Relaxed surfaces of Zn2Hf8C6HgBi (P21/m)

Miller indices refer to the conventional cell with roughly a = 5.8 Å, b = 3.3 Å, c = 29.2 Å, beta = 90.1°. A slab's termination, or an adsorbate's site, needn't be the most stable one. Unless it was free, the lattice is the bulk crystal's, which may come from another functional.

A (001) slab (2 Bi, 12 C, 16 Hf, 2 Hg and 4 Zn atoms), relaxed in r2SCAN:
36
Lattice="3.3214 0 0 0 5.7569 0 0 0 41.3146" pbc="T T F"
Bi 0.83 4.336 7.372
Hg 2.491 1.423 7.734
Hf 0.83 0.487 9.973
Hf 2.491 3.396 9.95
C 0.83 2.426 11.082
C 2.491 5.298 11.09
Hf 2.491 1.47 12.529
Hf 0.83 4.336 12.53
C 0.83 0.503 13.814
C 2.491 3.384 13.815
Hf 0.83 2.428 15.096
Hf 2.491 5.298 15.086
C 2.491 1.476 16.519
C 0.83 4.331 16.56
Hf 0.83 0.513 17.641
Hf 2.491 3.373 17.72
Zn 2.491 5.517 19.765
Zn 0.83 2.224 19.916
Zn 2.491 3.533 21.399
Zn 0.83 0.24 21.55
Hf 0.83 2.384 23.594
Hf 2.491 5.243 23.673
C 2.491 1.426 24.755
C 0.83 4.281 24.795
Hf 0.83 0.459 26.228
Hf 2.491 3.329 26.219
C 0.83 2.373 27.499
C 2.491 5.254 27.5
Hf 2.491 1.421 28.784
Hf 0.83 4.286 28.786
C 0.83 0.459 30.225
C 2.491 3.331 30.233
Hf 2.491 5.269 31.341
Hf 0.83 2.36 31.364
Hg 0.83 4.334 33.581
Bi 2.491 1.421 33.943

A (11-3) slab (8 Bi, 48 C, 64 Hf, 8 Hg and 16 Zn atoms), relaxed in r2SCAN with the first 72 atoms held:
144
Lattice="6.6464 0 0 1.6212 30.4074 0 0 0 29.1679" pbc="T T F"
C 1.635 24.115 11.93
C 4.962 24.116 11.932
Hf 1.646 9.419 12.274
Hf 4.976 9.426 12.276
Zn 4.789 1.909 12.382
Hf 3.303 25.618 12.49
Hf 6.618 25.608 12.488
Zn 1.812 1.825 12.615
Hf 3.304 4.246 12.799
Hf 6.643 4.174 12.829
C 3.315 11.087 12.786
C 6.633 11.076 12.786
Bi 6.651 17.795 12.814
Hg 3.303 17.951 12.752
Hf 1.638 20.43 13.019
Hf 4.956 20.415 13.02
C 1.648 27.253 13.01
C 4.951 27.289 12.988
C 1.64 5.597 13.398
C 4.983 5.561 13.421
Hf 1.65 12.419 13.39
Hf 4.978 12.434 13.389
Bi 3.283 15.054 13.595
C 3.301 21.774 13.623
C 6.619 21.762 13.623
Hf 6.63 28.604 13.61
Hf 3.291 28.676 13.579
Hg 6.631 14.899 13.656
Zn 6.502 0.617 13.793
Hf 3.316 7.242 13.921
Hf 6.631 7.231 13.919
Zn 3.525 0.533 14.027
Hf 1.642 23.431 14.135
Hf 4.958 23.424 14.132
C 1.653 8.735 14.479
C 4.972 8.734 14.477
C 3.302 24.93 14.691
C 6.622 24.929 14.689
Hf 3.316 10.24 15.036
Hf 6.632 10.233 15.033
Zn 3.129 2.723 15.141
Hf 1.644 26.432 15.249
Hf 4.958 26.422 15.247
Zn 0.152 2.639 15.374
C 1.655 11.901 15.545
C 4.973 11.89 15.545
Hg 1.643 18.765 15.512
Hf 4.983 4.988 15.589
Hf 1.645 5.06 15.558
Bi 4.992 18.609 15.573
C 3.291 28.103 15.747
Hf 3.297 21.23 15.779
Hf 6.625 21.244 15.778
C 6.634 28.067 15.77
Hf 3.318 13.248 16.148
Hf 6.636 13.234 16.149
C 3.324 6.375 16.18
C 6.627 6.411 16.158
Hf 1.632 29.49 16.339
Hg 4.972 15.713 16.416
Bi 1.623 15.869 16.354
C 1.641 22.588 16.382
C 4.959 22.577 16.382
Hf 4.97 29.418 16.369
Zn 4.842 1.432 16.553
Hf 4.971 8.046 16.678
Hf 1.656 8.056 16.68
Zn 1.865 1.347 16.786
Hf 3.298 24.238 16.892
Hf 6.629 24.245 16.894
C 3.312 9.548 17.236
C 6.639 9.549 17.238
Hf 1.638 19.211 7.371
Hf 4.971 18.973 7.736
C 3.329 20.328 8.019
C 6.598 20.336 8.006
Hf 1.632 21.894 8.816
Hf 4.964 21.869 8.791
Bi 1.664 17.005 9.126
C 3.303 23.365 9.199
C 6.62 23.365 9.2
Zn 3.348 1.288 9.577
Hf 1.638 24.822 9.846
Hf 4.961 24.798 9.839
Hg 4.982 16.982 10.053
Hf 1.699 3.484 10.227
Hf 4.953 3.534 10.161
Hf 3.286 19.593 10.221
Hf 6.629 19.568 10.238
C 3.276 26.445 10.281
C 6.646 26.444 10.282
C 6.65 4.837 10.607
C 3.321 4.869 10.629
Hg 1.515 14.12 10.708
Bi 4.873 14.159 10.769
Hf 4.96 27.741 10.822
Zn 6.676 1.181 10.896
C 1.635 20.988 10.862
C 4.96 20.978 10.87
Hf 1.636 27.808 10.851
Zn 6.308 30.117 11.097
Zn 3.633 30.151 11.06
Hf 1.646 6.439 11.297
Hf 4.984 6.442 11.315
Hf 3.301 22.59 11.428
Hf 6.621 22.581 11.426
C 3.314 7.956 11.689
C 6.635 7.956 11.681
C 1.639 25.708 17.487
C 4.96 25.708 17.479
Hf 1.654 11.083 17.742
Hf 4.974 11.074 17.74
Hf 3.291 27.222 17.853
Hf 6.629 27.225 17.871
Zn 1.967 3.547 18.071
Zn 4.642 3.513 18.108
Zn 6.624 2.075 18.272
Hf 3.314 5.923 18.346
Hf 6.638 5.855 18.317
C 3.315 12.686 18.298
C 6.64 12.676 18.306
Bi 3.401 19.505 18.399
Hg 6.759 19.544 18.46
C 4.953 28.795 18.538
C 1.624 28.827 18.561
C 1.628 7.22 18.886
C 4.999 7.218 18.887
Hf 1.646 14.096 18.93
Hf 4.989 14.071 18.947
Hf 6.575 30.18 18.941
Hf 3.321 30.129 19.007
Hg 3.292 16.682 19.115
Hf 6.637 8.842 19.322
Hf 3.314 8.865 19.329
Zn 3.306 1.968 19.591
C 1.655 10.298 19.968
C 4.972 10.299 19.969
Bi 6.611 16.659 20.042
Hf 3.311 11.795 20.377
Hf 6.643 11.77 20.352
C 4.945 13.336 21.149
C 1.677 13.328 21.162
Hf 3.304 14.691 21.432
Hf 6.637 14.453 21.797

A (103) slab (6 Bi, 36 C, 48 Hf, 6 Hg and 12 Zn atoms), relaxed in r2SCAN with the first 44 atoms held:
108
Lattice="3.3214 0 0 0 33.9216 0 0 0 29.5621" pbc="T T F"
Zn 0.83 33.282 11.728
Hf 2.491 27.903 11.816
C 0.83 29.611 11.91
Hf 2.491 31.071 12.163
Hf 2.491 4.245 12.45
Zn 0.83 1.779 12.592
C 0.83 5.734 12.679
Hf 2.491 7.492 12.759
C 0.83 9.079 12.936
Bi 0.83 16.484 13.044
Hf 2.491 10.673 13.113
C 0.83 12.404 13.198
Hf 2.491 13.864 13.439
Hf 0.83 22.998 13.624
C 2.491 24.458 13.865
Hf 0.83 26.189 13.95
Bi 2.491 20.378 14.019
C 2.491 27.783 14.127
Hf 0.83 29.369 14.304
C 2.491 31.128 14.384
Zn 2.491 1.161 14.471
Hf 0.83 32.617 14.613
Hf 0.83 5.791 14.9
C 2.491 7.251 15.153
Hf 0.83 8.959 15.247
Zn 2.491 3.579 15.335
C 2.491 10.55 15.415
Hf 0.83 12.144 15.578
Hg 2.491 17.796 15.579
C 2.491 13.88 15.662
Hf 0.83 15.324 15.927
Hf 2.491 24.478 16.086
Hg 0.83 22.006 16.434
C 0.83 25.922 16.35
Hf 2.491 27.658 16.435
C 0.83 29.251 16.598
Zn 0.83 2.301 16.678
Hf 2.491 30.843 16.765
C 0.83 32.551 16.86
Hf 2.491 0.089 17.112
Hf 2.491 7.185 17.399
Zn 0.83 4.719 17.541
C 0.83 8.674 17.629
Hf 2.491 10.432 17.709
Hf 2.491 1.65 7.575
C 0.83 3.031 7.639
Bi 0.83 13.464 7.849
Hf 2.491 4.732 7.97
C 0.83 6.264 8.005
Hf 2.491 7.814 8.28
C 0.83 9.485 8.293
Hf 2.491 10.902 8.476
Hf 0.83 20.185 8.729
Bi 2.491 17.562 8.773
Zn 0.83 33.668 8.796
C 2.491 21.571 8.884
Hf 0.83 23.312 9.178
C 2.491 24.865 9.19
Hf 0.83 26.442 9.456
C 2.491 28.148 9.471
Zn 2.491 31.967 9.452
Hf 0.83 29.581 9.693
Hf 0.83 2.92 9.954
C 2.491 4.424 10.188
Hf 0.83 6.054 10.366
Hg 2.491 14.866 10.376
Zn 2.491 0.759 10.493
C 2.491 7.671 10.483
Hf 0.83 9.236 10.658
C 2.491 10.976 10.713
Hf 0.83 12.407 10.942
Hf 2.491 21.513 11.178
Hg 0.83 18.941 11.334
C 0.83 23.012 11.393
Hf 2.491 24.705 11.542
C 0.83 26.32 11.655
C 0.83 12.009 17.876
Hf 2.491 13.626 18.001
C 0.83 15.311 18.153
Bi 0.83 19.517 18.243
Hf 2.491 16.824 18.373
Hf 0.83 25.924 18.563
C 2.491 27.368 18.829
Hf 0.83 29.091 18.875
Zn 2.491 3.741 19.136
C 2.491 30.653 19.065
Bi 2.491 23.338 19.169
Hf 0.83 32.263 19.182
C 2.491 33.911 19.355
Hf 0.83 1.514 19.531
Hf 0.83 8.765 19.845
C 2.491 10.192 20.06
Hf 0.83 11.887 20.08
Zn 2.491 6.462 20.253
C 2.491 13.454 20.349
Hf 0.83 15.006 20.36
C 2.491 16.734 20.69
Zn 0.83 4.757 20.774
Hf 0.83 18.089 20.846
Hf 2.491 27.433 21.056
Hg 2.491 20.618 21.156
C 0.83 28.823 21.262
Hf 2.491 30.528 21.267
C 0.83 32.074 21.535
Hg 0.83 25.018 21.571
Hf 2.491 33.621 21.561
C 0.83 1.408 21.849
Hf 2.491 2.794 21.912

A (11-2) slab (8 Bi, 48 C, 64 Hf, 8 Hg and 16 Zn atoms), relaxed in r2SCAN with the first 52 atoms held:
144
Lattice="6.6464 0 0 -3.3653 29.7217 0 0 0 26.2893" pbc="T T F"
C -0.025 20.148 11.094
C 3.293 20.137 11.093
Hf -0.01 8.533 11.43
Hf 3.306 8.526 11.427
Hf 1.656 3.252 11.493
Hf 4.964 3.326 11.47
Hf 3.303 26.95 11.715
Hf -0.035 27.024 11.692
Hf 1.632 21.744 11.755
Hf -1.684 21.75 11.758
C 1.647 10.128 12.091
C 4.975 10.14 12.092
Zn -1.85 29.343 12.123
C -0.003 4.578 12.211
C 3.3 4.616 12.192
Zn 1.819 29.238 12.347
C 3.295 23.19 12.449
C -0.024 23.192 12.451
Bi 1.665 16.816 12.742
Hg -1.684 16.977 12.696
Hf -0.009 11.425 12.817
Hf 3.309 11.41 12.817
Hf 1.644 6.195 12.862
Hf 4.976 6.206 12.865
Hf -1.683 24.635 13.146
Hf 1.632 24.625 13.143
Hf -0.03 19.406 13.191
Hf 3.298 19.421 13.191
Hg 1.645 13.854 13.312
Bi 4.943 14.014 13.266
C -0.014 7.639 13.557
C 3.313 7.64 13.559
Zn 4.789 1.593 13.661
C 3.307 26.215 13.816
C -0.036 26.252 13.797
Zn 1.812 1.487 13.885
C -1.685 20.702 13.917
C 1.633 20.691 13.916
Hf -0.003 3.807 14.316
Hf 3.304 3.881 14.293
Hf 1.646 9.08 14.25
Hf 4.976 9.087 14.253
Hf 1.643 27.504 14.538
Hf -1.695 27.578 14.515
Hf -0.028 22.298 14.578
Hf 3.302 22.305 14.581
Zn 6.502 0.176 14.946
C -0.013 10.683 14.914
C 3.315 10.694 14.915
C 4.983 5.133 15.034
C 1.64 5.17 15.015
Zn 3.525 0.07 15.171
Hg 4.788 12.749 7.365
Bi 1.512 12.887 7.637
Hf 3.313 18.569 7.555
Hf -0.049 18.433 7.733
Hf 1.635 23.904 7.699
Zn 1.613 0.565 7.877
C -0.014 6.724 8.193
C 3.307 6.74 8.189
C -1.667 19.733 8.223
C 1.606 19.7 8.158
C 0.162 25.232 8.279
C 3.105 25.234 8.279
Hf 1.645 7.946 8.628
Hf 4.972 7.95 8.643
Hf -0.004 2.736 8.744
Hf 3.293 2.661 8.819
Hf -1.688 26.259 8.775
Hf 1.633 26.613 9.022
Zn 4.985 0.249 9.1
Bi 3.419 16.209 9.115
Hf -0.061 21.168 9.104
Hf 3.331 21.179 9.115
C 4.958 3.922 9.35
C 3.318 9.576 9.346
C 1.65 3.885 9.416
C -0.029 9.576 9.354
Zn -0.445 28.734 9.38
C 1.637 22.703 9.513
Zn -2.946 28.698 9.461
C -1.687 22.598 9.662
Hg 0.069 16.343 9.805
Hf 1.645 10.815 9.883
Hf 4.975 10.814 9.924
Hf -0.011 5.643 9.987
Hf 3.302 5.635 9.975
Bi -0.069 13.485 10.311
Hf 1.656 18.796 10.34
Hf -0.046 24.096 10.333
Hf 3.32 24.086 10.332
Hg 3.268 13.313 10.386
Hf -1.706 18.804 10.364
C 1.646 7.071 10.743
C 4.971 7.067 10.747
Zn -0.068 1.07 10.936
C -1.681 25.651 10.945
C 1.621 25.719 11.036
Zn 3.403 0.956 11.133
C -1.687 23.738 15.246
C 1.633 23.758 15.315
Hf -0.013 6.745 15.642
Hf 3.31 6.753 15.64
Hf 1.664 12.014 15.632
Hf 4.953 12.045 15.639
Hg 3.305 17.521 15.632
Bi 0.023 17.378 15.711
Hf -0.03 25.2 15.951
Hf 3.291 25.204 15.957
Hg -0.085 14.502 16.123
Hf -1.685 19.999 16.122
Hf 1.642 20.042 16.098
C 1.649 8.181 16.373
C 4.973 8.182 16.375
C 1.631 26.873 16.609
Zn 1.644 0.683 16.699
Zn 3.634 2.146 16.663
Zn 6.314 2.116 16.702
C -0.001 21.296 16.702
C 3.279 21.306 16.705
C -1.701 26.733 16.735
Bi 3.206 14.63 16.92
Hf 3.314 9.647 16.957
Hf -0.017 9.667 16.988
Hf 1.651 4.396 17.089
Hf 4.976 4.47 17.128
Hf 3.252 28.136 17.196
Hf -1.689 22.81 17.258
Hf -0.006 28.075 17.264
Hf 1.636 22.959 17.375
C 0.01 5.787 17.806
C 3.291 5.783 17.806
C 1.616 11.166 17.776
C 5.003 11.17 17.806
C -0.166 24.227 17.979
C 3.429 24.217 17.984
Zn 4.969 0.525 18.114
Hf -0.005 12.466 18.236
Hf 1.652 7.241 18.313
Hf 4.969 7.264 18.314
Bi -1.65 17.975 18.354
Hf 3.297 12.27 18.47
Hf -1.7 25.499 18.582
Hg 1.709 18.186 18.705

A (011) slab (8 Bi, 48 C, 64 Hf, 8 Hg and 16 Zn atoms), relaxed in r2SCAN:
144
Lattice="5.7569 0 0 -0.0527 29.3531 0 0 0 29.4902" pbc="T T F"
Hg 1.326 17.235 6.678
Hf 3.658 18.811 7.7
C 5.457 19.805 7.954
Hf 1.54 21.201 8.196
C 3.385 22.516 8.26
Hf 5.237 23.824 8.514
C 1.31 25.238 8.604
Hf 3.136 26.261 8.639
Bi 4.37 16.192 8.691
Zn 4.875 28.526 9.296
Hf 0.55 18.492 9.368
C 2.485 19.639 9.431
Hf 5.507 3.008 9.592
C 1.498 4.152 9.65
Hf 4.365 21.056 9.657
C 0.505 22.333 9.755
Hf 3.38 5.58 9.864
C 5.21 6.942 9.902
Bi 1.184 13.003 10.032
Hf 2.396 23.609 9.966
Hf 1.321 8.218 10.102
C 4.276 25.026 10.097
C 3.146 9.608 10.165
Hf 4.959 10.643 10.159
Hf 0.439 26.212 10.266
Zn 2.372 28.341 10.282
Hg 1.46 15.908 10.597
Zn 0.72 0.692 10.765
Zn 4.061 0.748 10.946
Hf 3.413 18.274 10.964
Hf 2.388 2.931 11.142
C 4.315 4.117 11.16
C 5.327 19.397 11.151
Hf 0.439 5.484 11.32
Hf 1.485 20.835 11.331
C 2.336 6.777 11.39
C 3.38 22.122 11.464
Hf 4.231 8.039 11.571
Hf 5.272 23.414 11.622
C 0.366 9.473 11.664
Hg 4.233 12.918 11.684
Hf 2.291 10.633 11.784
C 1.44 24.845 11.761
Hf 3.337 26.047 11.908
Bi 4.369 15.735 12.45
Zn 5.343 28.229 12.389
Zn 2.429 0.358 12.688
Hf 5.264 2.701 12.726
Hf 0.529 18.113 12.669
C 1.396 3.941 12.848
C 2.448 19.213 12.782
Hf 4.339 20.658 12.944
Hf 3.323 5.33 13.003
C 5.215 6.629 13.118
C 0.495 21.924 13.097
Hf 2.409 23.207 13.224
Hf 1.359 7.906 13.256
C 3.252 9.338 13.384
C 4.299 24.621 13.369
Hf 5.159 10.434 13.46
Hf 0.476 25.735 13.51
Bi 1.302 12.848 13.67
Hg 1.473 15.701 14.171
Hf 3.383 17.947 14.342
Zn 0.514 0.497 14.353
Hf 2.344 2.676 14.378
Zn 2.074 27.842 14.351
C 4.281 3.791 14.458
C 5.326 19.03 14.456
Hf 0.417 5.199 14.615
Hf 1.463 20.495 14.604
C 3.372 21.752 14.73
C 2.332 6.473 14.76
Hf 4.241 7.73 14.886
Hf 5.287 23.027 14.875
C 0.379 9.196 15.035
C 1.423 24.434 15.032
Zn 3.63 0.384 15.139
Hf 2.321 10.279 15.148
Hf 3.361 25.55 15.112
Zn 5.191 27.728 15.137
Hg 4.231 12.525 15.319
Bi 4.402 15.378 15.82
Hf 5.229 2.491 15.98
Hf 0.545 17.792 16.031
C 1.406 3.604 16.122
C 2.452 18.887 16.106
Hf 4.345 20.319 16.235
Hf 3.296 5.018 16.267
C 5.209 6.302 16.393
C 0.489 21.597 16.373
Hf 1.365 7.567 16.546
Hf 2.381 22.896 16.487
C 4.308 24.285 16.643
C 3.256 9.013 16.709
Hf 5.175 10.113 16.821
Hf 0.44 25.524 16.764
Zn 3.275 27.868 16.802
Bi 1.335 12.491 17.04
Zn 0.308 29.35 17.101
Hf 2.367 2.179 17.582
C 4.265 3.381 17.729
Hf 3.413 17.593 17.706
Hg 1.471 15.308 17.806
C 5.338 18.753 17.827
Hf 0.433 4.812 17.868
Hf 1.473 20.186 17.919
C 2.324 6.103 18.027
C 3.368 21.449 18.1
Hf 4.219 7.39 18.16
Hf 5.265 22.741 18.171
C 0.377 8.829 18.339
C 1.39 24.109 18.331
Hf 3.317 25.295 18.348
Hf 2.291 9.951 18.527
Zn 1.643 27.478 18.544
Zn 4.984 27.534 18.725
Hg 4.244 12.318 18.893
Hf 5.265 2.014 19.224
Zn 3.28 29.238 19.208
Hf 0.745 17.583 19.332
C 2.559 18.618 19.325
C 1.428 3.2 19.393
Hf 4.383 20.008 19.389
Hf 3.308 4.617 19.525
Bi 4.52 15.222 19.458
C 0.495 21.283 19.588
Hf 2.325 22.646 19.626
C 5.199 5.892 19.735
Hf 1.339 7.169 19.833
C 4.206 24.073 19.841
Hf 0.198 25.217 19.898
C 3.219 8.586 20.059
Hf 5.154 9.733 20.122
Zn 0.777 29.052 20.194
Bi 1.334 12.034 20.799
Hf 2.568 1.965 20.851
C 4.394 2.987 20.886
Hf 0.467 4.401 20.976
C 2.319 5.71 21.23
Hf 4.164 7.025 21.295
C 0.247 8.42 21.536
Hf 2.046 9.415 21.791
Hg 4.378 10.99 22.812

A (11-2) slab (8 Bi, 48 C, 64 Hf, 8 Hg and 16 Zn atoms), relaxed in r2SCAN:
144
Lattice="6.6464 0 0 -3.3653 29.7217 0 0 0 26.0138" pbc="T T F"
Hg 2.935 13.38 7.273
Bi -0.36 13.516 7.492
Hf 1.655 19.088 7.539
Hf -1.687 18.849 7.797
Hf 3.288 23.95 7.78
Hf -0.023 23.95 7.779
C 1.654 7.357 8.12
C 4.977 7.36 8.117
C -0.057 20.138 8.261
C 3.337 20.117 8.323
C -1.691 25.423 8.269
C 1.63 25.428 8.268
Hf -0.006 8.579 8.537
Hf 3.316 8.583 8.551
Hf 1.661 3.25 8.997
Hf 4.983 3.249 8.996
Bi 1.652 16.72 9.028
Hf -0.032 26.773 8.96
Hf 3.293 26.767 8.96
Hf -1.687 21.587 9.129
C 1.658 10.219 9.218
C 4.962 10.21 9.234
Hf 1.631 21.617 9.158
C -0.002 4.543 9.39
C 3.322 4.542 9.39
Zn -1.719 29.125 9.363
Zn 1.647 29.123 9.36
Hf -0.013 11.46 9.744
C -0.03 23.053 9.742
C 3.296 23.052 9.742
Hf 3.318 11.46 9.78
Zn 3.327 1.137 9.871
Zn 0.001 1.162 9.889
Hf 1.656 6.297 9.927
Hf 4.982 6.297 9.924
Hg -1.698 16.853 9.891
Bi 4.898 14.06 10.229
Hg 1.591 13.962 10.301
Hf -0.005 19.239 10.428
Hf 3.273 19.255 10.461
Hf -1.689 24.468 10.453
Hf 1.632 24.471 10.46
C -0.005 7.748 10.662
C 3.317 7.745 10.664
C -0.031 26.074 11.039
C 3.291 26.073 11.04
C -1.689 20.551 11.2
C 1.629 20.573 11.199
Hf 1.65 9.216 11.338
Hf 4.982 9.215 11.343
Hf -0.002 4.056 11.53
Hf 3.321 4.061 11.531
Zn 1.67 1.798 11.705
Zn 4.98 1.796 11.704
Hf -1.694 27.379 11.727
Hf 1.63 27.384 11.727
C 3.319 10.842 11.943
Hf -0.031 22.123 11.867
Hf 3.296 22.131 11.871
C -0.009 10.829 11.953
C 1.657 5.35 12.222
C 4.983 5.351 12.221
Zn -0.039 29.648 12.262
Zn -3.357 29.653 12.261
C -1.691 23.584 12.557
C 1.632 23.584 12.561
Hf 1.649 12.099 12.694
Hf 4.984 12.106 12.695
Bi 0.027 17.335 12.702
Hf -0.005 6.916 12.789
Hf 3.318 6.919 12.789
Hg 3.285 17.421 12.798
Hg 0.003 14.519 13.216
Hf -0.03 25.02 13.224
Hf 3.293 25.023 13.225
Bi 3.262 14.604 13.312
Hf -1.696 19.834 13.318
Hf 1.639 19.84 13.319
C 1.656 8.355 13.453
C 4.979 8.355 13.457
Zn -0.001 2.287 13.753
Zn 3.327 2.291 13.752
C -1.695 26.589 13.793
C 1.631 26.59 13.792
Hf -0.008 9.808 14.143
Hf 3.319 9.816 14.147
C -0.031 21.098 14.07
C 3.297 21.111 14.061
Zn 1.673 0.421 14.31
Zn 4.984 0.419 14.309
Hf 1.659 4.555 14.287
Hf 4.982 4.56 14.287
Hf -0.033 27.878 14.483
Hf 3.29 27.883 14.484
Hf -1.694 22.724 14.671
Hf 1.638 22.723 14.676
C 1.659 11.366 14.815
C 4.977 11.388 14.814
C -0.003 5.867 14.974
C 3.319 5.866 14.975
C -0.029 24.194 15.35
C 3.293 24.191 15.352
Hf 1.656 7.469 15.554
Hf 4.977 7.471 15.561
Hf 0.015 12.684 15.553
Hf 3.293 12.7 15.586
Hg 1.697 17.977 15.713
Bi -1.61 17.879 15.785
Zn 0.006 1.055 16.125
Zn 3.326 1.081 16.143
Hg -1.661 15.086 16.123
Hf -1.694 25.642 16.09
Hf 1.632 25.643 16.087
Hf -0.03 20.48 16.234
C -0.008 8.888 16.271
C 3.318 8.886 16.272
Hf 3.302 20.479 16.27
C -0.034 27.397 16.624
C 3.29 27.397 16.624
Zn 1.641 2.816 16.654
Zn 5.007 2.814 16.65
C -1.674 21.729 16.78
C 1.63 21.721 16.795
Hf 1.657 10.323 16.856
Hf 4.975 10.352 16.885
Bi 1.636 15.219 16.986
Hf -1.695 28.69 17.018
Hf 1.627 28.69 17.017
Hf -0.005 5.172 17.054
Hf 3.32 5.166 17.053
Hf -0.028 23.356 17.463
Hf 3.294 23.361 17.477
C 1.658 6.511 17.746
C 4.979 6.517 17.745
C -0.049 11.822 17.691
C 3.345 11.802 17.752
C -1.689 24.579 17.897
C 1.634 24.582 17.894
Hf 0 7.99 18.234
Hf 3.311 7.989 18.235
Hf 4.975 13.09 18.217
Hf 1.633 12.851 18.475
Bi 3.648 18.423 18.522
Hg 0.353 18.56 18.74

A (11-1) slab (8 Bi, 48 C, 64 Hf, 8 Hg and 16 Zn atoms), relaxed in r2SCAN with the first 48 atoms held:
144
Lattice="6.6464 0 0 -1.7055 29.3036 0 0 0 26.2019" pbc="T T F"
C -0.003 4.361 11.268
C 3.3 4.401 11.252
Hf 3.292 23.945 11.263
Hf -0.023 23.955 11.267
C 1.647 9.897 11.683
C 4.975 9.908 11.685
C -0.025 19.966 11.656
C 3.293 19.955 11.654
Hf 1.644 5.908 12.071
Hf 4.976 5.918 12.075
C 1.624 25.502 12.071
C 4.967 25.463 12.086
Zn 4.789 1.25 12.423
Hf -0.009 11.118 12.53
Hf 3.309 11.103 12.529
Hf 1.632 21.491 12.467
Hf 4.962 21.497 12.471
Zn 1.812 1.124 12.636
C -0.014 7.278 12.902
C 3.313 7.279 12.904
Hg 4.963 16.656 12.945
Hf 3.303 26.677 12.93
Hf -0.035 26.753 12.913
Bi 1.665 16.491 12.975
Bi 4.943 13.652 13.227
Hf -0.003 3.391 13.289
Hf 3.304 3.467 13.272
Hg 1.645 13.488 13.257
C -0.024 22.865 13.299
C 3.295 22.864 13.297
Zn 4.796 29.02 13.566
Hf 1.646 8.646 13.731
Hf 4.976 8.652 13.735
Hf -0.03 19.025 13.671
Hf 3.298 19.04 13.673
Zn 1.819 28.893 13.779
C 4.983 4.641 14.131
C 1.64 4.681 14.116
Hf 1.632 24.225 14.127
Hf 4.963 24.235 14.13
C -0.013 10.177 14.546
C 3.315 10.188 14.548
C 1.633 20.235 14.517
C 4.961 20.246 14.519
Hf -0.015 6.188 14.935
Hf 3.316 6.198 14.939
C 3.307 25.743 14.95
C -0.036 25.782 14.934
Hg 4.814 12.776 7.147
Bi 1.53 12.964 7.498
Hf 0.003 2.972 7.667
Hf 3.314 2.84 7.794
Hf 3.314 18.677 7.911
C -0.028 22.529 7.881
C 3.298 22.475 7.873
Hf -0.042 18.454 8.122
Hf 1.652 8.089 8.193
Hf 4.973 8.084 8.203
C 1.663 4.109 8.391
C 4.974 4.119 8.373
Hf 1.645 23.667 8.431
Hf 4.951 23.683 8.446
Zn 1.256 0.602 8.532
Zn 5.471 0.56 8.524
C -0.026 9.482 8.848
C 3.317 9.48 8.838
C 1.605 19.596 8.756
C 4.99 19.617 8.787
Hf -0.007 5.567 9.317
Hf 3.31 5.556 9.292
C -0.05 25.234 9.302
C 3.317 25.236 9.301
Bi 3.437 16.234 9.353
Hf 1.648 10.79 9.569
Hf 4.974 10.79 9.579
Hf -0.023 21.248 9.552
Hf 3.297 21.258 9.578
Zn 3.374 0.909 9.703
C 1.65 6.991 10.037
C 4.973 6.986 10.043
Hf 1.632 26.372 10.022
Hg 0.071 16.305 10.102
Hf 4.957 26.441 10.051
Hg 3.274 13.208 10.245
Bi -0.069 13.373 10.192
Hf 4.983 3.117 10.443
C 1.638 22.58 10.447
C 4.957 22.583 10.45
Hf 1.666 3.079 10.472
Hf 1.659 18.72 10.791
Hf 4.944 18.75 10.804
Zn 0.22 28.597 10.81
Zn 0.021 0.816 10.861
Hf -0.01 8.37 10.91
Hf 3.31 8.366 10.911
Zn 3.05 28.557 10.869
Zn 1.646 0.023 15.341
Zn 3.558 1.586 15.333
Hf -0.029 21.773 15.292
Hf 3.298 21.778 15.29
Zn 6.387 1.546 15.392
Hf 1.664 11.394 15.398
Hf 4.949 11.423 15.411
Hf 4.941 27.064 15.73
C 1.651 7.561 15.752
C 4.969 7.563 15.755
Hf 1.625 27.026 15.759
Bi 0.03 16.77 16.01
Hg 3.334 16.935 15.957
Hg -0.11 13.838 16.099
Hf 1.651 3.702 16.151
Hf 4.975 3.771 16.18
C 1.635 23.157 16.159
C 4.958 23.153 16.165
Zn 3.234 29.234 16.499
Hf -0.016 8.895 16.65
Hf 3.311 8.886 16.623
Hf 1.633 19.353 16.623
Hf 4.96 19.353 16.633
Bi 3.171 13.91 16.849
C 0.012 4.909 16.9
C 3.29 4.908 16.901
Hf -0.032 24.576 16.885
Hf 3.297 24.587 16.91
C 1.618 10.526 17.415
C 5.003 10.547 17.445
C -0.013 20.661 17.354
C 3.291 20.663 17.364
Zn 0.411 0.238 17.67
Zn 2.842 0.279 17.677
Hf 1.657 6.46 17.756
Hf 4.963 6.477 17.77
C 1.634 26.024 17.829
C 4.945 26.034 17.811
Hf 1.635 22.059 17.999
Hf 4.956 22.054 18.009
Hf 0.004 11.689 18.079
C -0.011 7.614 18.321
C 3.309 7.668 18.329
Hf 3.293 11.466 18.291
Hf 3.293 27.304 18.407
Hf -0.042 27.171 18.535
Bi 5.078 17.179 18.704
Hg 1.794 17.367 19.055
